Relaxed surfaces of FrAu (Pm-3m)

Miller indices refer to the conventional cell with roughly a = 4.3 Å. A slab's termination, or an adsorbate's site, needn't be the most stable one. Unless it was free, the lattice is the bulk crystal's, which may come from another functional.

A (321) slab (13 Au and 13 Fr atoms), relaxed in r2SCAN:
26
Lattice="7.5216 0 0 2.5072 9.381 0 0 0 30.6272" pbc="T T F"
Fr 0.782 0.016 8.249
Au 7.161 9.234 8.889
Fr 7.622 5.847 9.441
Au 3.837 6.125 9.587
Au 1.114 2.599 10.747
Fr 4.843 2.795 10.719
Au 8.793 8.778 11.388
Fr 5.087 8.691 11.928
Fr 2.487 5.434 12.984
Au 6.294 5.356 12.984
Fr 7.462 1.965 14.125
Au 3.711 2.058 14.206
Au 3.761 8.041 15.314
Fr 7.522 8.041 15.314
Au 1.303 4.643 16.422
Fr 5.074 4.736 16.503
Fr 2.528 1.267 17.643
Au 6.242 1.345 17.643
Fr 2.435 7.39 18.699
Au 6.25 7.304 19.24
Fr 7.693 3.906 19.908
Au 3.9 4.102 19.881
Au 1.178 0.575 21.04
Fr 4.914 0.854 21.186
Au 7.882 6.848 21.738
Fr 4.232 6.685 22.378

A (321) slab (26 Au and 26 Fr atoms), relaxed in r2SCAN with the first 24 atoms held:
52
Lattice="7.5216 0 0 -2.5072 18.7621 0 0 0 31.7878" pbc="T T F"
Fr 2.507 5.361 12.992
Au 6.268 5.361 12.992
Au 1.254 14.742 12.992
Fr 5.014 14.742 12.992
Fr 0 2.01 14.153
Au 3.761 2.01 14.153
Au -1.254 11.391 14.153
Fr 2.507 11.391 14.153
Fr 0 8.041 15.314
Au 3.761 8.041 15.314
Au -1.254 17.422 15.314
Fr 2.507 17.422 15.314
Au 1.254 4.691 16.474
Fr 5.014 4.691 16.474
Fr 0 14.072 16.474
Au 3.761 14.072 16.474
Fr 2.507 1.34 17.635
Au 6.268 1.34 17.635
Au 1.254 10.721 17.635
Fr 5.014 10.721 17.635
Fr 2.507 7.371 18.795
Au 6.268 7.371 18.795
Au 1.254 16.752 18.795
Fr 5.014 16.752 18.795
Fr -1.709 18.711 8.286
Au 2.146 18.558 8.916
Fr 2.704 15.188 9.424
Fr 0.288 6.038 9.506
Au 4.02 6.056 9.601
Au -1.058 15.389 9.631
Au 1.156 2.675 10.703
Fr 4.925 2.771 10.685
Fr -0.026 12.038 10.699
Au 3.758 12.032 10.802
Au 3.783 18.125 11.426
Fr 4.825 8.711 11.829
Au 1.059 8.694 11.862
Fr 0.066 18.051 11.93
Fr -0.066 4.061 19.858
Au -1.059 13.419 19.926
Fr 2.696 13.402 19.958
Au 3.739 3.988 20.362
Au 3.763 10.081 20.986
Fr 5.104 0.579 21.103
Au 1.351 0.675 21.085
Fr 0.026 10.074 21.089
Au 1.058 6.723 22.156
Au 3.502 16.056 22.187
Fr -0.288 16.075 22.282
Fr 4.817 6.924 22.364
Au 5.376 3.555 22.872
Fr 1.709 3.402 23.502

A (211) slab (18 Au and 18 Fr atoms), relaxed in r2SCAN with the first 16 atoms held:
36
Lattice="7.5216 0 0 0 12.2827 0 0 0 32.6556" pbc="T T F"
Fr 0 3.071 13.669
Au 3.761 3.071 13.669
Fr 0 9.212 13.669
Au 3.761 9.212 13.669
Au 1.254 0 15.441
Fr 5.014 0 15.441
Au 1.254 6.141 15.441
Fr 5.014 6.141 15.441
Fr 2.507 3.071 17.214
Au 6.268 3.071 17.214
Fr 2.507 9.212 17.214
Au 6.268 9.212 17.214
Fr 0 0 18.987
Au 3.761 0 18.987
Fr 0 6.141 18.987
Au 3.761 6.141 18.987
Fr 0.859 12.281 8.275
Au 4.704 -0.001 8.926
Fr 5.137 3.233 10.093
Fr 5.134 9.047 10.095
Au 1.369 3.001 10.225
Au 1.365 9.282 10.227
Au 6.318 12.281 11.47
Fr 2.315 6.141 11.882
Fr 2.606 -0.001 12.007
Au 6.12 6.139 12.013
Fr 4.916 3.072 20.649
Au 1.402 9.214 20.643
Fr 5.207 9.212 20.774
Au 1.204 3.072 21.185
Au 6.152 0.07 22.431
Au 6.156 6.072 22.429
Fr 2.388 6.306 22.561
Fr 2.385 12.121 22.563
Au 2.817 3.072 23.73
Fr 6.662 3.072 24.38

A (110) slab (5 Au and 5 Fr atoms), relaxed in r2SCAN:
10
Lattice="4.3426 0 0 0 6.1413 0 0 0 28.9827" pbc="T T F"
Fr 0 0 8.343
Au 2.171 3.071 8.468
Au 2.171 0 11.375
Fr 0 3.071 11.441
Fr 0 0 14.491
Au 2.171 3.071 14.491
Fr 0 3.071 17.542
Au 2.171 0 17.607
Au 2.171 3.071 20.515
Fr 0 0 20.64

A (221) slab (22 Au and 22 Fr atoms), relaxed in r2SCAN with the first 22 atoms held:
44
Lattice="9.7103 0 0 -3.8841 11.6524 0 0 0 32.6228" pbc="T T F"
Fr 1.942 3.884 12.693
Fr 0 9.71 12.693
Au 4.855 1.618 13.416
Au 2.913 7.445 13.416
Fr 5.826 5.179 14.14
Fr 3.884 11.005 14.14
Au -0.971 2.913 14.864
Au -2.913 8.739 14.864
Fr 1.942 0.647 15.588
Fr 0 6.474 15.588
Au 2.913 4.208 16.311
Au 0.971 10.034 16.311
Fr 5.826 1.942 17.035
Fr 3.884 7.768 17.035
Au 6.797 5.503 17.759
Au 4.855 11.329 17.759
Fr 0 3.237 18.483
Fr -1.942 9.063 18.483
Au 2.913 0.971 19.206
Au 0.971 6.797 19.206
Fr 3.884 4.531 19.93
Fr 1.942 10.358 19.93
Fr 5.818 11.62 8.397
Au 0.981 3.289 9.173
Au -1.08 9.602 9.189
Fr 1.604 6.979 9.637
Fr 3.96 1.326 9.827
Au 2.998 10.658 10.446
Au 4.7 4.868 10.59
Fr 5.88 8.273 11.24
Fr 7.768 2.77 11.266
Au 0.952 0.319 11.88
Au -0.932 6.175 12.106
Au 6.758 2.24 20.517
Au 4.874 8.096 20.743
Fr 9.656 0.143 21.383
Fr 7.768 5.646 21.357
Au 1.126 3.547 22.032
Au -1.056 9.41 22.177
Fr 1.866 7.089 22.796
Fr 4.222 1.436 22.985
Au 4.845 5.127 23.45
Au 3.022 10.466 23.434
Fr 5.834 8.448 24.225
